Relaxed structures from a DFT study of interstitial H in amorphous InGaZnO4 (cooled at 3 K/ps)

They can include metastable forms and reference structures, such as a clean host or a free molecule. Learned potentials proposed many of the starting structures, and made any amorphous part.

A periodic cell (Ga24HIn24O96Zn24, charge +1), relaxed in HSE06:
169
Lattice="12.8775 0 0 0 12.8775 0 0 0 12.8775" pbc="T T T"
O 11.044 10.186 0.005
O 5.27 4.453 0.438
O 5.455 1.413 0.489
O 11.149 7.101 0.621
O 8.47 8.928 0.6
O 1.298 10.143 0.627
O 9.991 1.295 0.747
Zn 12.528 11.115 0.864
Zn 11.749 0.871 1.096
In 3.254 4.802 1.076
O 5.929 8.553 1.074
In 3.405 11.171 1.089
O 9.655 4.495 1.193
Ga 7.626 7.292 1.224
Zn 8.967 12.61 1.239
Zn 10.353 8.769 1.284
In 2.18 8.244 1.44
O 5.567 11.581 1.493
O 0.656 1.423 1.59
O 3.562 6.716 1.736
In 8.751 2.666 1.819
In 7.099 10.201 1.787
O 1.434 4.27 1.913
Ga 10.487 5.962 1.876
Ga 5.938 0.46 1.951
O 7.708 0.768 2.321
Zn 6.006 4.749 2.289
O 8.838 11.13 2.427
O 11.877 12.171 2.404
O 9.195 7.223 2.483
O 6.638 6.512 2.591
O 0.716 7.544 2.618
O 3.554 9.412 2.582
O 2.558 12.009 2.75
Ga 0.943 2.767 2.811
O 7.114 3.367 2.849
O 11.435 9.365 2.827
In 4.989 7.819 2.88
Zn 0.608 5.673 2.984
Zn 0.814 12.672 2.969
O 4.201 4.249 3.12
O 11.569 5.415 3.214
O 5.065 1.048 3.419
Ga 4.133 2.546 3.742
O 6.728 9.101 3.733
In 10.568 10.983 3.695
O 9.806 2.669 3.761
Ga 12.804 8.665 3.782
O 2.339 2.143 3.88
O 12.435 2.78 4.025
Zn 8.11 12.751 4.001
Zn 11.193 1.266 4.295
In 8.511 7.959 4.261
In 2.948 10.701 4.265
Ga 10.892 4.155 4.367
Zn 3.482 5.378 4.643
O 1.609 5.595 4.649
O 1.089 9.886 4.603
O 6.544 11.816 4.616
O 9.921 12.712 4.645
In 7.883 3.375 4.72
O 4.684 6.976 4.81
O 0.579 0.161 4.861
O 9.234 4.936 4.923
O 9.408 9.68 4.961
Ga 6.21 10.144 5.212
Ga 2.141 1.058 5.385
In 5.551 0.513 5.504
O 12.499 7.894 5.458
O 4.385 9.926 5.548
O 7.61 1.458 5.562
O 4.415 2.281 5.588
O 3.38 12.55 5.587
O 6.317 4.538 5.665
Ga 6.034 6.338 5.947
Ga 1 6.735 5.876
O 7.739 7.121 5.971
O 11.704 4.291 6.056
O 11.796 10.672 6.118
Zn 12.757 2.725 6.169
O 11.334 1.287 6.42
Zn 3.934 8.214 6.422
Ga 0.511 9.445 6.421
O 3.754 4.908 6.606
Zn 8.921 5.559 6.648
O 2.046 8.093 6.642
Ga 10.053 10.223 6.612
In 9.312 0.849 6.656
Ga 5.022 3.626 6.656
In 12.628 12.547 6.735
O 1.382 1.812 6.889
O 6.868 9.894 6.914
O 1.388 11.056 7.259
O 5.417 7.327 7.4
O 9.328 11.802 7.372
O 0.687 5.835 7.484
O 5.578 12.663 7.49
In 3.386 11.792 7.554
Ga 11.852 5.157 7.654
Zn 7.698 8.293 7.682
O 9.554 8.932 7.792
Zn 2.509 5.045 8.035
O 10.288 6.049 7.965
O 9.111 2.453 8.068
O 5.777 2.792 8.062
O 7.752 4.972 8.148
Ga 6.227 11.041 8.191
O 0.029 8.812 8.284
Ga 7.466 3.247 8.746
Zn 1.264 7.393 8.747
O 4.513 10.482 8.746
O 0.116 0.098 8.869
O 3.27 0.481 8.907
Zn 1.694 1.591 8.933
O 11.998 3.767 8.886
O 11.236 10.804 8.989
In 0.388 10.818 9.141
In 5.286 1.082 9.246
O 3.075 6.628 9.185
Ga 9.369 11.322 9.201
Ga 10.311 3.185 9.255
O 2.354 3.615 9.349
In 5.239 6.731 9.345
Ga 8.949 6.022 9.351
O 7.499 7.307 9.446
In 10.952 8.745 9.356
O 7.484 11.574 9.386
O 7.17 1.899 10.037
O 9.198 4.388 10.205
O 5.299 4.84 10.271
O 0.59 6.189 10.283
O 10.083 7.152 10.508
O 9.343 9.85 10.495
O 1.863 10.438 10.457
Zn 3.784 10.931 10.536
O 9.968 12.612 10.473
In 11.91 0.648 10.579
Ga 3.74 3.875 10.585
In 0.542 4.069 10.642
O 10.502 2.237 10.845
O 0.75 1.971 10.908
O 5.141 12.438 10.876
O 4.519 2.273 11.032
Zn 2.609 6.552 11.116
O 12.353 8.891 11.169
Zn 6.773 11.381 11.211
In 8.635 1.163 11.34
In 8.226 8.278 11.289
O 6.511 9.497 11.291
O 4.707 7.238 11.385
In 12.004 6.781 11.665
Ga 1.205 9.378 11.787
O 2.652 4.664 11.895
O 11.876 4.675 11.928
Zn 9.723 11.141 11.89
Zn 5.881 5.748 12.007
Ga 4.375 0.736 12.078
In 9.934 3.998 12.114
H 11.513 9.646 12.149
Ga 5.169 8.778 12.269
O 3.824 9.992 12.299
Zn 6.165 2.944 12.393
O 7.593 6.537 12.421
O 1.737 7.717 12.356
O 8.123 12.211 12.382
O 12.503 12.695 12.402
Zn 1.272 0.958 12.557
O 8.086 2.822 12.562
O 2.893 12.857 12.723

A periodic cell (Ga24HIn24O96Zn24, charge +1), relaxed in r2SCAN:
169
Lattice="12.8775 0 0 0 12.8775 0 0 0 12.8775" pbc="T T T"
O 5.436 1.504 0.433
O 5.298 4.399 0.368
O 10.713 10.777 0.547
O 8.411 8.954 0.594
O 10.01 1.133 0.659
O 11.152 7.246 0.659
O 1.257 10.168 0.768
Zn 11.764 0.608 0.942
In 3.287 4.774 1.024
Zn 9.198 12.178 0.972
O 5.915 8.527 1.104
In 3.407 11.2 1.139
Ga 7.633 7.298 1.22
Zn 10.302 8.934 1.176
O 9.75 4.506 1.274
Zn 12.444 10.788 1.424
O 0.638 1.321 1.469
In 2.214 8.248 1.465
O 5.53 11.617 1.478
O 3.594 6.708 1.684
Ga 6.049 0.506 1.83
In 8.802 2.54 1.768
O 1.431 4.256 1.832
In 7.026 10.214 1.82
Ga 10.521 6.044 1.889
O 7.814 0.668 2.228
Zn 6.08 4.703 2.183
O 9.219 7.3 2.469
O 6.678 6.472 2.601
O 8.751 11.059 2.564
Ga 0.928 2.709 2.659
O 0.777 7.494 2.676
O 3.573 9.408 2.659
O 11.858 12.354 2.728
O 7.125 3.297 2.781
O 11.601 9.474 2.797
O 2.538 12.022 2.798
In 4.993 7.769 2.911
Zn 0.627 5.605 2.976
O 4.244 4.267 3.07
Zn 0.865 12.804 3.09
O 11.581 5.477 3.256
O 5.178 1.063 3.36
Ga 4.179 2.527 3.599
O 2.373 2.122 3.723
O 9.78 2.629 3.745
Ga 12.857 8.626 3.824
O 6.672 9.046 3.795
In 10.503 10.939 3.766
O 12.397 2.706 3.861
Zn 8.082 12.614 3.873
Zn 11.093 1.145 4.088
Ga 10.834 4.143 4.292
In 8.461 7.872 4.267
In 2.961 10.733 4.319
Zn 3.516 5.326 4.631
O 6.513 11.763 4.616
In 7.845 3.338 4.673
O 1.624 5.485 4.657
O 1.109 9.862 4.663
O 9.803 12.65 4.749
O 9.174 4.946 4.883
O 4.653 6.952 4.854
O 0.793 0.301 5.025
O 9.45 9.566 5.01
Ga 6.18 10.111 5.262
Ga 2.363 1.267 5.43
In 5.594 0.52 5.486
O 4.32 2.28 5.524
O 12.507 7.847 5.484
O 7.567 1.484 5.624
O 3.463 12.602 5.57
O 6.271 4.527 5.655
O 4.347 9.943 5.695
Zn 12.717 2.614 5.897
Ga 0.998 6.652 5.861
O 11.652 4.215 5.971
Ga 6.028 6.329 5.984
O 7.737 7.103 6.032
O 11.801 10.628 6.215
O 11.331 1.258 6.322
Zn 3.902 8.185 6.495
Ga 0.523 9.402 6.465
Ga 4.989 3.602 6.646
Ga 10.015 10.228 6.635
In 9.3 0.846 6.686
O 3.67 4.858 6.655
Zn 8.847 5.454 6.657
O 2.013 7.995 6.717
In 12.62 12.52 6.677
O 1.551 2.333 6.763
O 6.929 9.882 6.934
O 1.46 10.998 7.227
Zn 2.039 4.131 7.381
O 0.666 5.682 7.436
O 5.396 7.306 7.426
In 3.47 11.73 7.495
O 9.467 11.794 7.506
O 5.62 12.619 7.496
Ga 11.782 5.066 7.572
Zn 7.793 8.308 7.682
O 10.253 6.018 7.91
O 9.625 8.985 7.892
O 5.777 2.752 8.029
O 9.051 2.497 8.112
O 7.675 5.038 8.202
Ga 6.229 10.986 8.233
O 0.033 8.853 8.33
H 3.171 6.015 8.569
O 0.211 0.203 8.712
Zn 1.205 7.3 8.665
O 3.264 0.51 8.751
Ga 7.404 3.305 8.823
O 4.521 10.417 8.776
O 11.958 3.768 8.892
Zn 1.732 1.589 9.057
In 0.569 10.912 9.132
In 5.282 1.057 9.249
O 3.191 6.781 9.168
Ga 10.261 3.201 9.319
O 2.305 3.657 9.288
Ga 9.016 6.086 9.372
In 5.458 6.759 9.397
In 11.03 8.822 9.425
Ga 9.304 11.406 9.362
O 7.438 11.544 9.439
O 7.575 7.396 9.463
O 11.46 10.982 9.558
O 9.859 0.066 10.184
O 7.069 2.073 10.23
O 9.19 4.466 10.24
O 5.326 4.825 10.242
O 0.666 6.281 10.262
In 11.858 0.71 10.403
Ga 3.72 3.9 10.503
O 10.144 7.21 10.521
O 1.933 10.457 10.535
In 0.532 4.118 10.613
O 9.47 9.969 10.613
Zn 3.851 10.878 10.593
O 0.754 1.974 10.856
O 4.364 2.239 10.938
O 10.579 2.373 10.947
O 5.099 12.427 10.869
Zn 2.62 6.609 11.154
In 8.282 8.407 11.329
O 12.315 9.048 11.332
O 6.457 9.503 11.266
Zn 6.807 11.4 11.304
O 4.692 7.21 11.401
In 8.695 1.192 11.498
Zn 11.132 10.805 11.575
In 12.135 6.905 11.748
O 2.652 4.707 11.828
Ga 1.185 9.486 11.889
O 11.949 4.81 11.956
Zn 5.918 5.729 12.021
Ga 4.344 0.751 12.07
O 12.457 12.558 12.134
Zn 6.242 2.908 12.161
In 9.981 4.119 12.156
Ga 5.162 8.754 12.299
Zn 1.22 0.829 12.438
O 7.61 6.567 12.396
O 1.636 7.741 12.38
O 3.763 9.915 12.383
O 7.88 12.405 12.453
O 8.149 2.938 12.609
O 2.877 12.821 12.71

A periodic cell (Ga24HIn24O96Zn24, charge +1), relaxed in HSE06:
169
Lattice="12.8775 0 0 0 12.8775 0 0 0 12.8775" pbc="T T T"
O 5.427 1.491 0.447
O 5.289 4.413 0.376
O 10.709 10.771 0.542
O 8.405 8.947 0.601
O 10.012 1.141 0.665
O 11.13 7.223 0.652
O 1.256 10.164 0.766
Zn 11.767 0.613 0.95
In 3.285 4.786 1.038
Zn 9.185 12.191 0.954
O 5.904 8.542 1.099
In 3.406 11.204 1.135
O 9.735 4.496 1.245
Ga 7.622 7.303 1.217
Zn 10.302 8.922 1.164
Zn 12.44 10.782 1.417
O 0.642 1.335 1.481
In 2.204 8.249 1.473
O 5.527 11.611 1.501
O 3.575 6.707 1.706
Ga 6.045 0.498 1.839
In 8.802 2.533 1.757
In 7.019 10.21 1.808
O 1.443 4.265 1.853
Ga 10.494 6.027 1.885
O 7.808 0.674 2.227
Zn 6.072 4.699 2.197
O 9.198 7.281 2.486
O 8.731 11.066 2.546
O 6.648 6.481 2.573
Ga 0.936 2.719 2.666
O 0.759 7.518 2.676
O 3.566 9.4 2.65
O 11.869 12.351 2.723
O 7.15 3.31 2.778
O 11.597 9.483 2.806
O 2.534 11.996 2.798
In 4.986 7.775 2.899
Zn 0.613 5.626 2.981
O 4.24 4.248 3.073
Zn 0.877 12.821 3.101
O 11.565 5.449 3.234
O 5.19 1.067 3.37
Ga 4.176 2.516 3.607
O 2.375 2.109 3.729
O 9.792 2.618 3.722
In 10.481 10.953 3.719
Ga 12.856 8.645 3.836
O 6.683 9.058 3.786
O 12.408 2.7 3.864
Zn 8.076 12.618 3.87
Zn 11.094 1.139 4.085
Ga 10.841 4.124 4.294
In 8.47 7.927 4.264
In 2.96 10.72 4.313
Zn 3.514 5.33 4.627
O 6.521 11.773 4.644
In 7.856 3.32 4.663
O 1.627 5.525 4.653
O 1.115 9.866 4.679
O 9.804 12.635 4.739
O 4.67 6.951 4.84
O 9.185 4.89 4.907
O 0.799 0.3 5.044
O 9.481 9.588 5.004
Ga 6.172 10.116 5.254
Ga 2.367 1.264 5.438
In 5.596 0.522 5.493
O 4.334 2.273 5.525
O 12.516 7.86 5.489
O 7.581 1.484 5.629
O 3.464 12.601 5.585
O 6.288 4.528 5.655
O 4.349 9.923 5.653
Zn 12.718 2.599 5.893
Ga 1.003 6.667 5.872
O 11.672 4.211 5.966
Ga 6.041 6.331 5.965
O 7.747 7.11 6.004
O 11.334 1.236 6.31
O 11.831 10.634 6.268
Zn 3.91 8.177 6.481
Ga 0.537 9.405 6.481
Ga 5.003 3.604 6.633
O 3.67 4.837 6.637
Ga 10.043 10.246 6.633
In 9.312 0.837 6.673
Zn 8.855 5.463 6.653
O 2.017 8.003 6.72
In 12.633 12.521 6.691
O 1.555 2.331 6.765
O 6.898 9.875 6.934
O 1.47 11.006 7.257
Zn 2.049 4.127 7.391
O 0.666 5.689 7.437
O 5.394 7.274 7.421
In 3.455 11.772 7.514
O 9.478 11.803 7.509
O 5.613 12.64 7.501
Ga 11.786 5.064 7.563
Zn 7.804 8.316 7.673
O 10.263 6.014 7.908
O 9.633 8.997 7.875
O 5.781 2.757 8.02
O 9.078 2.472 8.108
O 7.707 5.009 8.207
Ga 6.216 11.003 8.219
O 0.034 8.845 8.342
H 3.154 6.007 8.616
O 0.193 0.19 8.73
Zn 1.196 7.29 8.681
O 3.268 0.543 8.76
Ga 7.426 3.272 8.789
O 4.506 10.454 8.765
O 11.96 3.775 8.888
Zn 1.717 1.591 9.072
In 0.555 10.895 9.136
In 5.283 1.078 9.248
O 3.179 6.788 9.183
Ga 10.27 3.204 9.312
O 2.303 3.675 9.309
Ga 9.017 6.071 9.366
In 5.453 6.763 9.393
O 7.576 7.383 9.449
In 11.022 8.816 9.412
Ga 9.304 11.396 9.359
O 7.442 11.533 9.417
O 11.457 10.951 9.56
O 9.881 0.009 10.248
O 7.089 2.044 10.187
O 9.223 4.466 10.245
O 5.305 4.851 10.244
O 0.653 6.277 10.29
In 11.861 0.702 10.425
Ga 3.72 3.909 10.521
O 10.145 7.21 10.503
O 1.906 10.467 10.548
In 0.524 4.122 10.609
O 9.458 9.943 10.596
Zn 3.83 10.895 10.587
O 0.745 1.985 10.858
O 10.569 2.35 10.924
O 5.094 12.447 10.853
O 4.394 2.259 10.954
Zn 2.618 6.61 11.168
In 8.267 8.4 11.322
O 12.305 9.02 11.341
O 6.472 9.511 11.271
Zn 6.8 11.412 11.277
O 4.707 7.238 11.384
In 8.678 1.181 11.473
Zn 11.099 10.787 11.566
In 12.076 6.886 11.727
O 2.665 4.714 11.849
O 11.937 4.794 11.942
Ga 1.167 9.478 11.893
Zn 5.898 5.746 12.023
Ga 4.351 0.756 12.066
In 9.989 4.076 12.149
O 12.465 12.573 12.149
Zn 6.232 2.911 12.209
Ga 5.166 8.775 12.291
O 7.594 6.589 12.391
O 1.682 7.768 12.387
O 3.793 9.958 12.375
O 7.865 12.415 12.44
Zn 1.223 0.835 12.452
O 8.147 2.912 12.592
O 2.889 12.837 12.719

A periodic cell (Ga24HIn24O96Zn24, charge +1), relaxed in r2SCAN:
169
Lattice="12.8775 0 0 0 12.8775 0 0 0 12.8775" pbc="T T T"
O 5.715 1.278 0.31
O 5.279 4.347 0.367
O 10.645 10.776 0.477
O 9.972 1.107 0.586
O 11.096 7.23 0.644
O 8.387 8.926 0.598
O 1.239 10.174 0.732
Zn 11.757 0.651 0.904
In 3.27 4.779 1.034
Zn 9.251 12.183 1.02
O 5.896 8.52 1.103
In 3.42 11.181 1.126
Ga 7.624 7.267 1.231
Zn 10.277 8.931 1.165
O 9.718 4.505 1.264
Zn 12.399 10.8 1.319
In 2.191 8.252 1.437
O 0.62 1.364 1.472
O 5.555 11.597 1.504
O 3.568 6.712 1.676
In 8.81 2.535 1.754
Ga 6.011 0.486 1.948
O 1.428 4.254 1.858
Ga 10.499 6.034 1.9
In 7.035 10.173 1.857
O 7.815 0.636 2.2
Zn 6.066 4.667 2.187
O 9.195 7.28 2.492
O 6.639 6.441 2.579
O 0.726 7.508 2.614
O 3.556 9.405 2.632
O 8.766 11.055 2.564
O 11.823 12.333 2.606
Ga 0.913 2.721 2.698
O 11.576 9.479 2.746
O 7.121 3.254 2.768
O 2.567 12.037 2.768
In 4.977 7.759 2.897
Zn 0.842 12.737 2.946
Zn 0.627 5.628 2.971
O 4.228 4.278 3.083
O 11.586 5.467 3.238
O 5.098 1.091 3.37
Ga 4.128 2.57 3.686
O 9.813 2.619 3.711
O 2.339 2.131 3.776
Ga 12.836 8.638 3.783
O 6.688 9.044 3.782
In 10.547 10.956 3.767
O 12.429 2.755 3.946
Zn 8.123 12.633 3.886
Zn 11.179 1.18 4.166
Ga 10.891 4.128 4.305
In 8.485 7.901 4.293
In 2.94 10.73 4.297
Zn 3.504 5.361 4.636
O 1.63 5.573 4.639
O 1.078 9.887 4.609
O 6.514 11.792 4.574
In 7.876 3.341 4.653
O 9.856 12.67 4.735
O 4.672 6.974 4.843
O 0.691 0.158 4.866
O 9.224 4.92 4.876
O 9.47 9.597 5.005
Ga 6.181 10.134 5.227
Ga 2.224 1.124 5.368
In 5.583 0.53 5.479
O 12.489 7.888 5.457
O 3.44 12.578 5.548
O 7.589 1.466 5.582
O 4.361 2.284 5.552
O 6.315 4.517 5.633
O 4.361 9.957 5.643
Ga 0.998 6.718 5.856
O 11.711 4.306 5.997
Ga 6.017 6.31 5.989
O 7.739 7.091 6.025
Zn 12.784 2.745 6.059
O 11.8 10.673 6.221
O 11.343 1.33 6.327
Ga 0.514 9.449 6.427
Zn 3.924 8.211 6.465
Ga 5.027 3.601 6.64
O 3.799 4.934 6.61
Zn 8.896 5.476 6.629
Ga 10.023 10.244 6.644
In 9.323 0.859 6.656
O 2.032 8.084 6.657
In 12.647 12.595 6.673
O 1.445 1.946 6.827
O 6.944 9.906 6.892
O 1.445 11.042 7.214
O 5.429 7.359 7.416
O 0.687 5.843 7.473
In 3.446 11.766 7.504
O 9.476 11.827 7.505
O 5.601 12.639 7.475
Ga 11.846 5.159 7.607
Zn 7.713 8.289 7.696
O 10.267 6.046 7.922
O 9.569 8.996 7.88
O 5.795 2.755 8.039
Zn 2.52 5.073 8.011
O 9.082 2.455 8.123
O 7.712 5 8.145
Ga 6.231 11.007 8.177
O 0.026 8.866 8.309
Zn 1.276 7.421 8.725
O 4.53 10.426 8.742
O 0.161 0.167 8.753
O 3.26 0.491 8.832
Ga 7.44 3.286 8.8
Zn 1.726 1.664 8.854
O 11.997 3.805 8.875
In 0.51 10.905 9.11
In 5.274 1.067 9.239
O 3.09 6.652 9.178
Ga 10.302 3.243 9.264
O 2.352 3.649 9.313
Ga 8.958 6.072 9.337
Ga 9.333 11.369 9.34
In 5.258 6.741 9.368
In 10.996 8.753 9.388
O 7.457 11.578 9.378
O 7.508 7.346 9.459
O 11.38 10.894 9.48
O 7.107 2.031 10.197
O 9.173 4.445 10.204
O 5.324 4.809 10.26
O 0.584 6.271 10.254
In 11.901 0.73 10.446
O 9.921 12.756 10.43
O 10.101 7.174 10.517
O 1.898 10.437 10.499
Zn 3.813 10.861 10.544
Ga 3.723 3.891 10.569
In 0.533 4.118 10.639
O 9.39 9.924 10.598
O 0.773 1.998 10.85
O 5.102 12.395 10.838
O 10.59 2.375 10.878
O 4.439 2.25 11.009
Zn 2.586 6.617 11.113
Zn 6.761 11.307 11.157
In 8.26 8.33 11.317
O 12.268 9.044 11.316
O 6.451 9.449 11.259
In 8.764 1.267 11.416
O 4.674 7.186 11.43
Zn 11.027 10.799 11.503
In 12.107 6.896 11.753
O 2.622 4.705 11.856
Ga 1.138 9.481 11.86
O 11.922 4.791 11.978
Zn 5.91 5.709 12.013
Ga 4.385 0.715 12.063
Zn 6.243 2.911 12.135
In 9.942 4.178 12.132
O 12.514 12.57 12.166
Ga 5.142 8.737 12.302
O 3.775 9.941 12.349
Zn 1.257 0.874 12.434
O 7.615 6.513 12.416
O 1.611 7.744 12.357
O 7.778 12.428 12.407
O 8.157 2.938 12.579
O 2.916 0.006 12.778
H 7.042 0.064 12.804

A periodic cell (Ga24HIn24O96Zn24, charge +1), relaxed in HSE06:
169
Lattice="12.8775 0 0 0 12.8775 0 0 0 12.8775" pbc="T T T"
O 5.71 1.255 0.317
O 5.272 4.363 0.379
O 10.639 10.767 0.474
O 9.973 1.116 0.592
O 11.081 7.206 0.638
O 8.381 8.921 0.609
O 1.236 10.168 0.728
Zn 11.758 0.66 0.914
In 3.266 4.788 1.05
Zn 9.241 12.192 0.994
O 5.883 8.533 1.099
In 3.417 11.183 1.12
O 9.708 4.489 1.237
Ga 7.612 7.273 1.228
Zn 10.277 8.914 1.158
Zn 12.395 10.795 1.31
In 2.181 8.249 1.444
O 0.624 1.379 1.487
O 5.551 11.587 1.525
In 8.81 2.529 1.748
O 3.55 6.709 1.699
In 7.029 10.167 1.848
O 1.439 4.263 1.884
Ga 10.476 6.015 1.894
Ga 6.008 0.471 1.954
O 7.806 0.646 2.205
Zn 6.057 4.666 2.206
O 9.175 7.256 2.506
O 8.745 11.068 2.542
O 6.613 6.452 2.554
O 0.715 7.531 2.621
O 3.547 9.396 2.618
O 11.834 12.324 2.593
Ga 0.921 2.73 2.71
O 7.148 3.273 2.77
O 11.571 9.484 2.753
O 2.564 12.012 2.766
In 4.967 7.762 2.886
Zn 0.85 12.751 2.95
Zn 0.613 5.648 2.981
O 4.223 4.26 3.089
O 11.569 5.441 3.218
O 5.108 1.092 3.374
Ga 4.127 2.557 3.697
O 9.825 2.609 3.692
In 10.519 10.968 3.712
O 2.341 2.122 3.791
Ga 12.836 8.659 3.795
O 6.703 9.056 3.773
Zn 8.12 12.647 3.888
O 12.437 2.748 3.953
Zn 11.178 1.174 4.172
Ga 10.897 4.113 4.309
In 8.497 7.947 4.289
In 2.942 10.718 4.288
In 7.886 3.325 4.649
Zn 3.499 5.363 4.639
O 1.629 5.613 4.64
O 1.087 9.893 4.624
O 6.523 11.801 4.599
O 9.859 12.652 4.729
O 4.686 6.969 4.829
O 0.686 0.149 4.873
O 9.235 4.865 4.908
O 9.505 9.616 4.996
Ga 6.178 10.137 5.216
Ga 2.217 1.104 5.369
In 5.589 0.531 5.486
O 12.497 7.907 5.463
O 7.608 1.465 5.586
O 4.391 2.281 5.551
O 6.333 4.523 5.642
O 4.366 9.933 5.594
O 3.44 12.573 5.56
Ga 0.998 6.736 5.869
O 11.731 4.305 5.993
Ga 6.034 6.319 5.967
O 7.751 7.101 5.999
Zn 12.78 2.728 6.054
O 11.341 1.309 6.322
O 11.834 10.682 6.282
Ga 0.53 9.457 6.442
Zn 3.93 8.208 6.45
Ga 5.038 3.608 6.633
O 3.784 4.907 6.603
Zn 8.898 5.484 6.632
Ga 10.055 10.261 6.636
In 9.332 0.849 6.655
O 2.034 8.094 6.663
In 12.662 12.601 6.687
O 1.434 1.91 6.832
O 6.913 9.897 6.891
O 1.458 11.053 7.243
O 5.422 7.326 7.411
O 0.683 5.852 7.478
In 3.432 11.81 7.523
O 9.483 11.83 7.506
O 5.598 12.657 7.478
Ga 11.847 5.157 7.6
Zn 7.733 8.299 7.688
O 10.273 6.043 7.923
O 9.586 9.007 7.858
O 5.798 2.764 8.035
Zn 2.525 5.075 8.019
O 9.105 2.447 8.112
O 7.738 4.98 8.159
Ga 6.218 11.019 8.163
O 0.029 8.864 8.324
Zn 1.264 7.411 8.742
O 4.513 10.46 8.727
O 0.141 0.151 8.77
O 3.272 0.525 8.841
Ga 7.455 3.261 8.77
Zn 1.716 1.669 8.871
O 11.995 3.812 8.872
In 0.498 10.895 9.111
In 5.282 1.086 9.238
O 3.084 6.651 9.184
Ga 10.308 3.245 9.26
O 2.35 3.662 9.337
Ga 8.963 6.061 9.337
Ga 9.332 11.364 9.336
In 5.245 6.736 9.36
O 7.52 7.34 9.446
In 10.99 8.753 9.371
O 7.458 11.559 9.361
O 11.379 10.876 9.497
O 7.128 2.002 10.151
O 9.207 4.448 10.214
O 5.305 4.83 10.265
O 0.581 6.264 10.286
O 9.921 12.737 10.442
In 11.9 0.715 10.462
O 10.109 7.181 10.501
O 1.872 10.448 10.509
Zn 3.792 10.874 10.535
Ga 3.724 3.896 10.588
In 0.525 4.117 10.635
O 9.38 9.901 10.579
O 0.761 2.005 10.846
O 5.097 12.411 10.821
O 10.581 2.35 10.859
O 4.466 2.267 11.026
Zn 2.586 6.608 11.123
Zn 6.753 11.324 11.138
In 8.244 8.326 11.307
O 12.263 9.015 11.324
O 6.466 9.464 11.274
In 8.751 1.259 11.386
O 4.687 7.215 11.408
Zn 10.999 10.76 11.5
In 12.049 6.876 11.728
O 2.636 4.705 11.88
Ga 1.127 9.471 11.862
O 11.913 4.774 11.962
Zn 5.891 5.727 12.014
Ga 4.388 0.717 12.053
In 9.956 4.128 12.128
Zn 6.229 2.911 12.195
O 12.518 12.594 12.182
Ga 5.144 8.756 12.294
O 3.803 9.981 12.339
Zn 1.257 0.883 12.444
O 7.597 6.538 12.41
O 1.663 7.769 12.36
O 7.763 12.447 12.397
O 8.152 2.91 12.564
O 2.925 0.022 12.785
H 7.034 0.086 12.796
